Relaxed structures from a DFT study of these cases:
- Ti on W's site in WSi2 (I4/mmm)
- Ti on Si's site in WSi2 (I4/mmm)

They can include metastable forms and reference structures, such as a clean host or a free molecule. Learned potentials proposed many of the starting structures, and made any amorphous part.

A periodic cell (Si150TiW74), relaxed in r2SCAN:
225
Lattice="-16.0581 0 0 0 16.0581 0 8.029 8.029 -11.7061" pbc="T T T"
Si -6.437 9.621 -10.426
Si -3.213 9.637 -10.416
Si 0 9.636 -10.417
Si 3.213 9.637 -10.416
Si 6.437 9.621 -10.426
Si -6.421 12.845 -10.416
Si -3.213 12.846 -10.416
Si 0 12.847 -10.417
Si 3.213 12.846 -10.416
Si 6.421 12.845 -10.416
Si -6.422 16.058 -10.417
Si -3.211 16.058 -10.417
Si 0 16.058 -10.416
Si 3.211 16.058 -10.417
Si 6.422 16.058 -10.417
Si -6.421 19.271 -10.416
Si -3.213 19.271 -10.416
Si 0 19.269 -10.417
Si 3.213 19.271 -10.416
Si 6.421 19.271 -10.416
Si -6.437 22.495 -10.426
Si -3.213 22.479 -10.416
Si 0 22.481 -10.417
Si 3.213 22.479 -10.416
Si 6.437 22.495 -10.426
Si -8.029 8.029 -9.13
Si -4.817 8.029 -9.095
Si -1.607 8.029 -9.094
Si 1.607 8.029 -9.094
Si 4.817 8.029 -9.095
Si -8.029 11.241 -9.095
Si -4.824 11.234 -9.098
Si -1.607 11.241 -9.093
Si 1.607 11.241 -9.093
Si 4.824 11.234 -9.098
Si -8.029 14.451 -9.094
Si -4.817 14.452 -9.093
Si -1.606 14.452 -9.093
Si 1.606 14.452 -9.093
Si 4.817 14.452 -9.093
Si -8.029 17.665 -9.094
Si -4.817 17.665 -9.093
Si -1.606 17.664 -9.093
Si 1.606 17.664 -9.093
Si 4.817 17.665 -9.093
Si -8.029 20.875 -9.095
Si -4.824 20.882 -9.098
Si -1.607 20.875 -9.093
Si 1.607 20.875 -9.093
Si 4.824 20.882 -9.098
W -9.64 6.418 -7.798
W -6.418 6.418 -7.798
W -3.209 6.423 -7.803
W 0 6.423 -7.804
W 3.209 6.423 -7.803
W -9.64 9.64 -7.798
W -6.418 9.64 -7.798
W -3.209 9.636 -7.803
W 0 9.635 -7.804
W 3.209 9.636 -7.803
W -9.636 12.849 -7.803
W -6.423 12.849 -7.803
W -3.212 12.846 -7.804
W 0 12.846 -7.805
W 3.212 12.846 -7.804
W -9.635 16.058 -7.804
W -6.423 16.058 -7.804
W -3.212 16.058 -7.805
W 0 16.058 -7.804
W 3.212 16.058 -7.805
W -9.636 19.267 -7.803
W -6.423 19.267 -7.803
W -3.212 19.27 -7.804
W 0 19.27 -7.805
W 3.212 19.27 -7.804
Si -11.24 4.818 -6.515
Si -8.029 4.819 -6.515
Si -4.818 4.818 -6.515
Si -1.606 4.817 -6.515
Si 1.606 4.817 -6.515
Si -11.239 8.029 -6.515
Si -8.029 8.029 -6.527
Si -4.819 8.029 -6.515
Si -1.606 8.029 -6.514
Si 1.606 8.029 -6.514
Si -11.24 11.24 -6.515
Si -8.029 11.239 -6.515
Si -4.818 11.24 -6.515
Si -1.606 11.241 -6.515
Si 1.606 11.241 -6.515
Si -11.241 14.452 -6.515
Si -8.029 14.452 -6.514
Si -4.817 14.452 -6.515
Si -1.606 14.452 -6.512
Si 1.606 14.452 -6.512
Si -11.241 17.664 -6.515
Si -8.029 17.664 -6.514
Si -4.817 17.664 -6.515
Si -1.606 17.664 -6.512
Si 1.606 17.664 -6.512
Si -9.635 6.423 -5.194
Si -6.423 6.423 -5.194
Si -3.212 6.423 -5.191
Si 0 6.423 -5.192
Si 3.212 6.423 -5.191
Si -9.635 9.635 -5.194
Si -6.423 9.635 -5.194
Si -3.212 9.635 -5.191
Si 0 9.635 -5.192
Si 3.212 9.635 -5.191
Si -9.635 12.846 -5.191
Si -6.423 12.846 -5.191
Si -3.211 12.847 -5.191
Si 0 12.848 -5.191
Si 3.211 12.847 -5.191
Si -9.635 16.058 -5.192
Si -6.423 16.058 -5.192
Si -3.21 16.058 -5.191
Si 0 16.058 -5.179
Si 3.21 16.058 -5.191
Si -9.635 19.27 -5.191
Si -6.423 19.27 -5.191
Si -3.211 19.269 -5.191
Si 0 19.268 -5.191
Si 3.211 19.269 -5.191
W -11.241 4.817 -3.902
W -8.029 4.817 -3.901
W -4.817 4.817 -3.902
W -1.607 4.82 -3.903
W 1.607 4.82 -3.903
W -11.241 8.029 -3.901
W -8.029 8.029 -3.902
W -4.817 8.029 -3.901
W -1.606 8.029 -3.902
W 1.606 8.029 -3.902
W -11.241 11.241 -3.902
W -8.029 11.241 -3.901
W -4.817 11.241 -3.902
W -1.607 11.238 -3.903
W 1.607 11.238 -3.903
W -1.611 14.448 -3.909
W 1.611 14.448 -3.909
W -11.238 14.452 -3.903
W -8.029 14.452 -3.902
W -4.82 14.452 -3.903
W -11.238 17.665 -3.903
W -8.029 17.664 -3.902
W -4.82 17.665 -3.903
W -1.611 17.669 -3.909
W 1.611 17.669 -3.909
Si -12.853 3.205 -2.608
Si -9.636 3.212 -2.613
Si -6.422 3.212 -2.613
Si -3.205 3.205 -2.608
Si 0 3.212 -2.612
Si -12.846 6.422 -2.613
Si -9.635 6.423 -2.613
Si -6.423 6.423 -2.613
Si -3.212 6.422 -2.613
Si 0 6.422 -2.612
Si -12.846 9.636 -2.613
Si -9.635 9.635 -2.613
Si -6.423 9.635 -2.613
Si -3.212 9.636 -2.613
Si 0 9.636 -2.612
Si -9.636 12.846 -2.613
Si -6.422 12.846 -2.613
Si 0 12.846 -2.612
Si -12.853 12.853 -2.608
Si -3.205 12.853 -2.608
Si -12.846 16.058 -2.612
Si -9.636 16.058 -2.612
Si -6.422 16.058 -2.612
Si -3.212 16.058 -2.612
Si 0 16.058 -2.577
Si -14.466 1.592 -1.28
Si -11.242 1.608 -1.29
Si -8.029 1.607 -1.29
Si -4.816 1.608 -1.29
Si -1.592 1.592 -1.28
Si -14.45 4.816 -1.29
Si -11.242 4.817 -1.29
Si -8.029 4.818 -1.29
Si -4.817 4.817 -1.29
Si -1.608 4.816 -1.29
Si -14.452 8.029 -1.29
Si -11.24 8.029 -1.29
Si -8.029 8.029 -1.29
Si -4.818 8.029 -1.29
Si -1.607 8.029 -1.29
Si -14.45 11.242 -1.29
Si -11.242 11.242 -1.29
Si -8.029 11.24 -1.29
Si -4.817 11.242 -1.29
Si -1.608 11.242 -1.29
Si -11.242 14.45 -1.29
Si -4.816 14.45 -1.29
Si -14.466 14.466 -1.28
Si -8.029 14.452 -1.29
Si -1.592 14.466 -1.28
W -12.831 0 0
W -9.635 0 0
W -6.423 0 0
W -3.227 0 0
Ti 0 0 0
W -12.84 3.218 0
W -9.633 3.212 0
W -6.425 3.212 0
W -3.218 3.218 0
W 0 3.227 0
W -12.847 6.425 0
W -9.635 6.423 0
W -6.423 6.423 0
W -3.212 6.425 0
W 0 6.423 0
W -12.847 9.633 0
W -9.635 9.635 0
W -6.423 9.635 0
W -3.212 9.633 0
W 0 9.635 0
W -12.84 12.84 0
W -9.633 12.847 0
W -6.425 12.847 0
W -3.218 12.84 0
W 0 12.831 0

A periodic cell (Si149TiW75), relaxed in r2SCAN:
225
Lattice="-16.0581 0 0 0 16.0581 0 8.029 8.029 -11.7061" pbc="T T T"
W -8.005 8.053 -11.671
W 4.793 8.053 -11.671
W -8.005 20.852 -11.671
W 4.793 20.852 -11.671
Si -6.417 9.641 -10.414
Si -3.213 9.633 -10.418
Si 0.002 9.633 -10.418
Si 3.205 9.641 -10.414
Si 6.423 9.645 -10.4
Si -6.425 12.845 -10.418
Si -3.212 12.846 -10.419
Si 0 12.846 -10.419
Si 3.213 12.845 -10.418
Si 6.423 12.845 -10.418
Si -6.425 16.06 -10.418
Si -3.212 16.058 -10.419
Si 0 16.058 -10.419
Si 3.213 16.06 -10.418
Si 6.423 16.059 -10.418
Si -6.417 19.263 -10.414
Si -3.213 19.271 -10.418
Si 0.002 19.271 -10.418
Si 3.205 19.263 -10.414
Si 6.423 19.259 -10.4
Si -6.413 22.481 -10.4
Si -3.213 22.481 -10.418
Si 0.001 22.481 -10.418
Si 3.201 22.481 -10.4
Si 6.423 22.481 -10.41
Si -8.028 8.03 -9.078
Si -4.817 8.029 -9.091
Si -1.606 8.028 -9.094
Si 1.605 8.029 -9.091
Si 4.816 8.03 -9.078
Si -8.03 11.241 -9.091
Si -4.816 11.242 -9.094
Si -1.606 11.238 -9.096
Si 1.605 11.242 -9.094
Si 4.818 11.241 -9.091
Si -8.03 14.452 -9.094
Si -4.82 14.452 -9.096
Si -1.606 14.452 -9.097
Si 1.608 14.452 -9.096
Si 4.818 14.452 -9.094
Si -8.03 17.663 -9.091
Si -4.816 17.663 -9.094
Si -1.606 17.666 -9.096
Si 1.605 17.663 -9.094
Si 4.818 17.663 -9.091
Si -8.028 20.874 -9.078
Si -4.817 20.876 -9.091
Si -1.606 20.876 -9.094
Si 1.605 20.876 -9.091
Si 4.816 20.874 -9.078
W -9.635 6.423 -7.806
W -6.422 6.423 -7.794
W -3.212 6.423 -7.804
W 0 6.423 -7.804
W 3.21 6.423 -7.794
W -9.635 9.636 -7.794
W -6.422 9.636 -7.801
W -3.212 9.633 -7.806
W 0 9.633 -7.806
W 3.21 9.636 -7.801
W -9.635 12.847 -7.804
W -6.425 12.846 -7.806
W -3.213 12.845 -7.81
W 0.001 12.845 -7.81
W 3.213 12.846 -7.806
W -9.635 16.058 -7.804
W -6.425 16.058 -7.806
W -3.213 16.059 -7.81
W 0.001 16.059 -7.81
W 3.213 16.058 -7.806
W -9.635 19.268 -7.794
W -6.422 19.268 -7.801
W -3.212 19.271 -7.806
W 0 19.271 -7.806
W 3.21 19.268 -7.801
Si -11.241 4.817 -6.508
Si -8.029 4.817 -6.508
Si -4.816 4.817 -6.513
Si -1.606 4.818 -6.516
Si 1.605 4.817 -6.513
Si -11.241 8.029 -6.508
Si -8.029 8.029 -6.508
Si -4.816 8.029 -6.513
Si -1.606 8.029 -6.516
Si 1.605 8.029 -6.513
Si -11.241 11.242 -6.513
Si -8.029 11.242 -6.513
Si -4.818 11.24 -6.518
Si -1.606 11.239 -6.521
Si 1.607 11.24 -6.518
Si -11.24 14.452 -6.516
Si -8.029 14.452 -6.516
Si -4.819 14.452 -6.521
Si -1.606 14.452 -6.528
Si 1.608 14.452 -6.521
Si -11.241 17.663 -6.513
Si -8.029 17.663 -6.513
Si -4.818 17.665 -6.518
Si -1.606 17.666 -6.521
Si 1.607 17.665 -6.518
Si -9.635 6.423 -5.187
Si -6.422 6.423 -5.187
Si -3.211 6.423 -5.191
Si 0 6.423 -5.191
Si 3.211 6.423 -5.187
Si -9.635 9.636 -5.187
Si -6.425 9.633 -5.191
Si -3.211 9.631 -5.195
Si -0.001 9.631 -5.195
Si 3.213 9.633 -5.191
Si -9.635 12.847 -5.191
Si -6.427 12.847 -5.195
Si -3.218 12.841 -5.205
Si 0.006 12.841 -5.205
Si 3.216 12.847 -5.195
Si -9.635 16.058 -5.191
Si -6.427 16.057 -5.195
Si -3.218 16.064 -5.205
Si 0.006 16.064 -5.205
Si 3.216 16.057 -5.195
Si -9.635 19.269 -5.187
Si -6.425 19.271 -5.191
Si -3.211 19.274 -5.195
Si -0.001 19.274 -5.195
Si 3.213 19.271 -5.191
W -11.241 4.817 -3.899
W -8.029 4.817 -3.899
W -4.817 4.817 -3.902
W -1.606 4.82 -3.902
W 1.606 4.817 -3.902
W -11.241 8.029 -3.899
W -8.029 8.029 -3.899
W -4.817 8.03 -3.902
W -1.606 8.026 -3.902
W 1.606 8.03 -3.902
W -11.241 11.241 -3.902
W -8.028 11.241 -3.902
W -4.818 11.24 -3.904
W -1.606 11.225 -3.917
W 1.606 11.24 -3.904
W -11.238 14.452 -3.902
W -8.032 14.452 -3.902
W -4.834 14.452 -3.917
W -1.606 14.452 -3.936
W 1.622 14.452 -3.917
W -11.241 17.664 -3.902
W -8.028 17.664 -3.902
W -4.818 17.664 -3.904
W -1.606 17.68 -3.917
W 1.606 17.664 -3.904
Si -12.846 3.212 -2.613
Si -9.635 3.211 -2.611
Si -6.424 3.212 -2.613
Si -3.209 3.213 -2.613
Si -0.002 3.213 -2.613
Si -12.847 6.423 -2.611
Si -9.635 6.423 -2.611
Si -6.423 6.423 -2.611
Si -3.211 6.423 -2.612
Si -0.001 6.423 -2.612
Si -12.846 9.634 -2.613
Si -9.635 9.635 -2.611
Si -6.424 9.634 -2.613
Si -3.209 9.633 -2.613
Si -0.002 9.633 -2.613
Si -12.845 12.849 -2.613
Si -9.635 12.848 -2.612
Si -6.425 12.849 -2.613
Si -3.225 12.833 -2.638
Si 0.014 12.833 -2.638
Si -12.845 16.056 -2.613
Si -9.635 16.057 -2.612
Si -6.425 16.056 -2.613
Si -3.225 16.072 -2.638
Si 0.014 16.072 -2.638
Si -14.448 1.61 -1.292
Si -11.241 1.605 -1.289
Si -8.028 1.605 -1.289
Si -4.822 1.61 -1.292
Si -1.606 1.574 -1.293
Si -14.454 4.817 -1.289
Si -11.241 4.817 -1.288
Si -8.029 4.817 -1.288
Si -4.816 4.817 -1.289
Si -1.606 4.816 -1.29
Si -14.454 8.03 -1.289
Si -11.241 8.029 -1.288
Si -8.029 8.029 -1.288
Si -4.816 8.03 -1.289
Si -1.606 8.03 -1.29
Si -14.448 11.236 -1.292
Si -11.241 11.242 -1.289
Si -8.028 11.242 -1.289
Si -4.822 11.236 -1.292
Si -1.606 11.272 -1.293
Si -14.484 14.452 -1.293
Si -11.242 14.452 -1.29
Si -8.028 14.452 -1.29
Si -4.786 14.452 -1.293
Ti -1.606 14.452 -1.303
W -9.635 -0.001 0
W -12.845 3.213 -0.001
W -9.635 3.21 -0.001
W -6.424 3.213 -0.001
W -3.21 3.21 -0.001
W -0.002 3.21 -0.001
W -12.848 6.423 -0.001
W -9.635 6.423 -0.001
W -6.422 6.423 -0.001
W -3.211 6.423 0
W -0.001 6.423 0
W -12.845 9.634 -0.001
W -9.635 9.636 -0.001
W -6.424 9.634 -0.001
W -3.21 9.637 -0.001
W -0.002 9.637 -0.001
W -12.849 12.848 -0.001
W -9.635 12.847 0
W -6.421 12.848 -0.001
W -12.849 16.056 -0.001
W -6.421 16.056 -0.001
